Relaxed surfaces of Pd7Ge (Fm-3m)

Miller indices refer to the conventional cell with roughly a = 7.9 Å. A slab's termination, or an adsorbate's site, needn't be the most stable one. Unless it was free, the lattice is the bulk crystal's, which may come from another functional.

A (111) slab (2 Ge and 14 Pd atoms), relaxed in RPBE with the first 8 atoms held:
16
Lattice="5.6156 0 0 -2.8078 4.8633 0 0 0 21.1577" pbc="T T F"
Pd 0 0 9.433
Pd 2.808 0 9.433
Pd -1.404 2.432 9.433
Pd 1.404 2.432 9.433
Pd 0 1.621 11.725
Ge 2.808 1.621 11.725
Pd -1.404 4.053 11.725
Pd 1.404 4.053 11.725
Pd 1.404 0.81 7.115
Pd 4.212 0.81 7.115
Pd 2.808 3.242 7.115
Ge 0 3.242 7.351
Pd 1.425 0.822 13.978
Pd 4.191 0.822 13.978
Pd 0 3.242 14.047
Pd 2.808 3.218 13.978

A (111) slab with CO added as an adsorbate (1 C, 2 Ge, 1 O and 14 Pd atoms), relaxed in RPBE with the first 8 atoms held:
18
Lattice="5.6156 0 0 -2.8078 4.8633 0 0 0 21.1577" pbc="T T F"
Pd 1.404 0.81 5.865
Pd 4.212 0.81 5.865
Pd 2.808 3.242 5.865
Ge 0 3.242 6.101
Pd 0 0 8.183
Pd 2.808 0 8.183
Pd -1.404 2.432 8.183
Pd 1.404 2.432 8.183
Ge 2.808 1.535 10.454
Pd 0.001 1.599 10.546
Pd -1.384 4.054 10.472
Pd 1.383 4.055 10.472
Pd 2.807 2.923 12.57
Pd 1.385 0.572 12.901
Pd 4.23 0.573 12.9
Pd -0.001 3.029 12.916
C -0.001 4.653 14.224
O 0 4.677 15.409

A (111) slab with CO added as an adsorbate (1 C, 2 Ge, 1 O and 14 Pd atoms), relaxed in RPBE with the first 8 atoms held:
18
Lattice="5.6156 0 0 -2.8078 4.8633 0 0 0 21.1577" pbc="T T F"
Pd 1.404 0.81 5.865
Pd 4.212 0.81 5.865
Pd 2.808 3.242 5.865
Ge 0 3.242 6.101
Pd 0 0 8.183
Pd 2.808 0 8.183
Pd -1.404 2.432 8.183
Pd 1.404 2.432 8.183
Ge 2.809 1.569 10.419
Pd 0.003 1.613 10.499
Pd -1.379 4.077 10.489
Pd 1.372 4.083 10.486
Pd 2.798 2.938 12.549
Pd 1.389 0.575 12.927
Pd 4.204 0.576 12.922
Pd -0.01 3.03 12.893
C -0.014 1.445 14.21
O -0.016 1.43 15.396

A (111) slab with CO added as an adsorbate (1 C, 2 Ge, 1 O and 14 Pd atoms), relaxed in RPBE with the first 8 atoms held:
18
Lattice="5.6156 0 0 -2.8078 4.8633 0 0 0 21.1577" pbc="T T F"
Pd 1.404 0.81 5.865
Pd 4.212 0.81 5.865
Pd 2.808 3.242 5.865
Ge 0 3.242 6.101
Pd 0 0 8.183
Pd 2.808 0 8.183
Pd -1.404 2.432 8.183
Pd 1.404 2.432 8.183
Pd 0 1.618 10.486
Ge 2.808 1.621 10.525
Pd -1.407 4.054 10.485
Pd 1.407 4.054 10.486
Pd 1.42 0.819 12.838
Pd 4.197 0.819 12.838
Pd 0 3.242 12.755
Pd 2.808 3.224 12.838
C 2.808 1.621 14.205
O 2.809 1.621 15.387

A (111) slab with CO added as an adsorbate (1 C, 2 Ge, 1 O and 14 Pd atoms), relaxed in RPBE with the first 8 atoms held:
18
Lattice="5.6156 0 0 -2.8078 4.8633 0 0 0 21.1577" pbc="T T F"
Pd 1.404 0.81 5.865
Pd 4.212 0.81 5.865
Pd 2.808 3.242 5.865
Ge 0 3.242 6.101
Pd 0 0 8.183
Pd 2.808 0 8.183
Pd -1.404 2.432 8.183
Pd 1.404 2.432 8.183
Pd 0 1.636 10.475
Pd -1.391 4.045 10.475
Pd 1.391 4.045 10.475
Ge 2.808 1.621 10.577
Pd 1.418 0.819 12.71
Pd 4.197 0.819 12.71
Pd 2.808 3.226 12.71
Pd 0 3.242 12.914
C 0 3.242 14.783
O 0 3.242 15.938

A (111) slab (2 Ge and 14 Pd atoms), relaxed in RPBE with the first 8 atoms held:
16
Lattice="5.6156 0 0 -2.8078 4.8633 0 0 0 21.1577" pbc="T T F"
Pd 1.404 0.81 5.865
Pd 4.212 0.81 5.865
Pd 2.808 3.242 5.865
Ge 0 3.242 6.101
Pd 0 0 8.183
Pd 2.808 0 8.183
Pd -1.404 2.432 8.183
Pd 1.404 2.432 8.183
Pd 0.001 1.625 10.461
Pd -1.402 4.053 10.458
Pd 1.401 4.054 10.458
Ge 2.808 1.596 10.628
Pd 2.807 3.21 12.732
Pd 1.413 0.803 12.751
Pd 4.201 0.804 12.75
Pd -0.001 3.231 12.787

A (111) slab with C added as an adsorbate (1 C, 2 Ge and 14 Pd atoms), relaxed in r2SCAN with the first 8 atoms held:
17
Lattice="5.5159 0 0 -2.758 4.7769 0 0 0 21.0356" pbc="T T F"
Pd 1.379 0.796 5.866
Pd 4.137 0.796 5.866
Pd 2.758 3.185 5.866
Ge 0 3.185 6.084
Pd 0 0 8.142
Pd 2.758 0 8.142
Pd -1.379 2.388 8.142
Pd 1.379 2.388 8.142
Ge 2.784 1.612 10.245
Pd -0.173 1.601 10.446
Pd 1.522 3.772 10.417
Pd -1.257 4.184 10.53
Pd 3.56 0.718 12.392
Pd 0.841 0.651 12.918
Pd -0.461 3.09 12.912
Pd 2.34 3.085 12.874
C 0.956 2.274 13.818

A (111) slab with C added as an adsorbate (1 C, 2 Ge and 14 Pd atoms), relaxed in r2SCAN with the first 8 atoms held:
17
Lattice="5.5159 0 0 -2.758 4.7769 0 0 0 21.0356" pbc="T T F"
Pd 1.379 0.796 5.866
Pd 4.137 0.796 5.866
Pd 2.758 3.185 5.866
Ge 0 3.185 6.084
Pd 0 0 8.142
Pd 2.758 0 8.142
Pd -1.379 2.388 8.142
Pd 1.379 2.388 8.142
Ge 2.758 1.592 10.228
Pd 0 1.598 10.437
Pd -1.374 3.978 10.437
Pd 1.374 3.978 10.437
Pd 1.361 0.786 12.721
Pd 4.155 0.786 12.721
Pd 0 3.185 12.729
Pd 2.758 3.205 12.721
C 2.758 1.592 13.655

A (111) slab (2 Ge and 14 Pd atoms), relaxed in HSE06+D4 with the first 8 atoms held:
16
Lattice="5.5159 0 0 -2.758 4.7769 0 0 0 21.0356" pbc="T T F"
Pd 1.379 0.796 5.866
Pd 4.137 0.796 5.866
Pd 2.758 3.185 5.866
Ge 0 3.185 6.084
Pd 0 0 8.142
Pd 2.758 0 8.142
Pd -1.379 2.388 8.142
Pd 1.379 2.388 8.142
Pd 0 1.596 10.352
Pd -1.376 3.979 10.352
Pd 1.376 3.979 10.352
Ge 2.758 1.592 10.466
Pd 1.394 0.805 12.564
Pd 4.122 0.805 12.564
Pd 0 3.185 12.627
Pd 2.758 3.167 12.564

A (111) slab with C added as an adsorbate (1 C, 2 Ge and 14 Pd atoms), relaxed in HSE06+D4 with the first 8 atoms held:
17
Lattice="5.5159 0 0 -2.758 4.7769 0 0 0 21.0356" pbc="T T F"
Pd 1.379 0.796 5.866
Pd 4.137 0.796 5.866
Pd 2.758 3.185 5.866
Ge 0 3.185 6.084
Pd 0 0 8.142
Pd 2.758 0 8.142
Pd -1.379 2.388 8.142
Pd 1.379 2.388 8.142
Ge 2.75 1.63 10.175
Pd -0.142 1.615 10.396
Pd 1.471 3.819 10.371
Pd -1.309 4.158 10.49
Pd 3.611 0.829 12.304
Pd 0.928 0.762 12.822
Pd -0.354 3.183 12.834
Pd 2.438 3.199 12.766
C 1.072 2.374 13.666

A (111) slab (2 Ge and 14 Pd atoms), relaxed in HSE06+D4 with the first 8 atoms held:
16
Lattice="5.5159 0 0 -2.758 4.7769 0 0 0 21.0356" pbc="T T F"
Pd 1.4 0.808 5.93
Pd 4.116 0.808 5.93
Pd 0 3.185 5.861
Pd 2.758 3.161 5.93
Pd 0 1.592 8.142
Ge 2.758 1.592 8.142
Pd -1.379 3.981 8.142
Pd 1.379 3.981 8.142
Pd 0 0 10.382
Pd 2.758 0.012 10.356
Pd 1.39 2.382 10.356
Pd 4.126 2.382 10.356
Ge 0 3.185 12.335
Pd 1.379 0.796 12.639
Pd 4.137 0.796 12.639
Pd 2.758 3.184 12.639

A (111) slab with O added as an adsorbate (2 Ge, 1 O and 14 Pd atoms), relaxed in HSE06+D4 with the first 8 atoms held:
17
Lattice="5.5159 0 0 -2.758 4.7769 0 0 0 21.0356" pbc="T T F"
Pd 1.4 0.808 5.93
Pd 4.116 0.808 5.93
Pd 0 3.185 5.861
Pd 2.758 3.161 5.93
Pd 0 1.592 8.142
Ge 2.758 1.592 8.142
Pd -1.379 3.981 8.142
Pd 1.379 3.981 8.142
Pd 1.599 2.262 10.239
Pd -1.227 2.329 10.437
Pd -2.651 4.715 10.415
Pd 0.128 4.676 10.437
Ge 0.288 3.018 12.288
Pd 1.457 0.833 12.713
Pd 4.213 0.752 12.687
Pd 2.766 3.099 12.713
O -0.931 3.722 13.416

A (111) slab with H added as an adsorbate (2 Ge, 1 H and 14 Pd atoms), relaxed in r2SCAN with the first 8 atoms held:
17
Lattice="5.5159 0 0 -2.758 4.7769 0 0 0 21.0356" pbc="T T F"
Pd 1.4 0.808 5.93
Pd 4.116 0.808 5.93
Pd 0 3.185 5.861
Pd 2.758 3.161 5.93
Pd 0 1.592 8.142
Ge 2.758 1.592 8.142
Pd -1.379 3.981 8.142
Pd 1.379 3.981 8.142
Pd 0 0 10.42
Pd 2.758 0.008 10.393
Pd 1.386 2.385 10.393
Pd 4.13 2.385 10.393
Ge 0 3.185 12.419
Pd 1.364 0.788 12.693
Pd 4.152 0.788 12.693
Pd 2.758 3.202 12.693
H 2.758 1.592 13.489

A (111) slab with H added as an adsorbate (2 Ge, 1 H and 14 Pd atoms), relaxed in r2SCAN with the first 8 atoms held:
17
Lattice="5.5159 0 0 -2.758 4.7769 0 0 0 21.0356" pbc="T T F"
Pd 1.379 0.796 5.866
Pd 4.137 0.796 5.866
Pd 2.758 3.185 5.866
Ge 0 3.185 6.084
Pd 0 0 8.142
Pd 2.758 0 8.142
Pd -1.379 2.388 8.142
Pd 1.379 2.388 8.142
Pd -0.131 1.6 10.397
Pd 1.476 3.827 10.408
Pd -1.284 4.122 10.414
Ge 2.781 1.582 10.509
Pd 4.063 0.809 12.613
Pd 1.329 0.877 12.694
Pd -0.022 3.208 12.726
Pd 2.732 3.194 12.714
H -1.37 4.019 13.508

A (111) slab with H added as an adsorbate (2 Ge, 1 H and 14 Pd atoms), relaxed in r2SCAN with the first 8 atoms held:
17
Lattice="5.5159 0 0 -2.758 4.7769 0 0 0 21.0356" pbc="T T F"
Pd 1.379 0.796 5.866
Pd 4.137 0.796 5.866
Pd 2.758 3.185 5.866
Ge 0 3.185 6.084
Pd 0 0 8.142
Pd 2.758 0 8.142
Pd -1.379 2.388 8.142
Pd 1.379 2.388 8.142
Pd 0 1.597 10.396
Pd -1.375 3.978 10.396
Pd 1.375 3.978 10.396
Ge 2.758 1.592 10.532
Pd 1.39 0.803 12.633
Pd 4.126 0.803 12.633
Pd 2.758 3.172 12.633
Pd 0 3.185 12.717
H 0 3.185 14.246

A (111) slab with S added as an adsorbate (2 Ge, 14 Pd and 1 S atoms), relaxed in r2SCAN with the first 8 atoms held:
17
Lattice="5.5159 0 0 -2.758 4.7769 0 0 0 21.0356" pbc="T T F"
Pd 1.379 0.796 5.866
Pd 4.137 0.796 5.866
Pd 2.758 3.185 5.866
Ge 0 3.185 6.084
Pd 0 0 8.142
Pd 2.758 0 8.142
Pd -1.379 2.388 8.142
Pd 1.379 2.388 8.142
Ge 2.779 1.53 10.354
Pd -1.363 3.942 10.389
Pd 1.348 4.002 10.399
Pd 0.048 1.556 10.462
Pd 2.771 2.857 12.46
Pd 1.348 0.566 12.73
Pd 4.221 0.584 12.749
Pd 0.024 2.931 12.769
S 0.02 4.584 14.283

A (111) slab with S added as an adsorbate (2 Ge, 14 Pd and 1 S atoms), relaxed in r2SCAN with the first 8 atoms held:
17
Lattice="5.5159 0 0 -2.758 4.7769 0 0 0 21.0356" pbc="T T F"
Pd 1.379 0.796 5.866
Pd 4.137 0.796 5.866
Pd 2.758 3.185 5.866
Ge 0 3.185 6.084
Pd 0 0 8.142
Pd 2.758 0 8.142
Pd -1.379 2.388 8.142
Pd 1.379 2.388 8.142
Ge 2.738 1.608 10.28
Pd -0.114 1.605 10.439
Pd 1.484 3.791 10.443
Pd -1.291 4.154 10.429
Pd 3.66 0.827 12.396
Pd 0.925 0.838 12.84
Pd -0.356 3.171 12.769
Pd 2.334 3.171 12.888
S -1.685 3.972 14.354
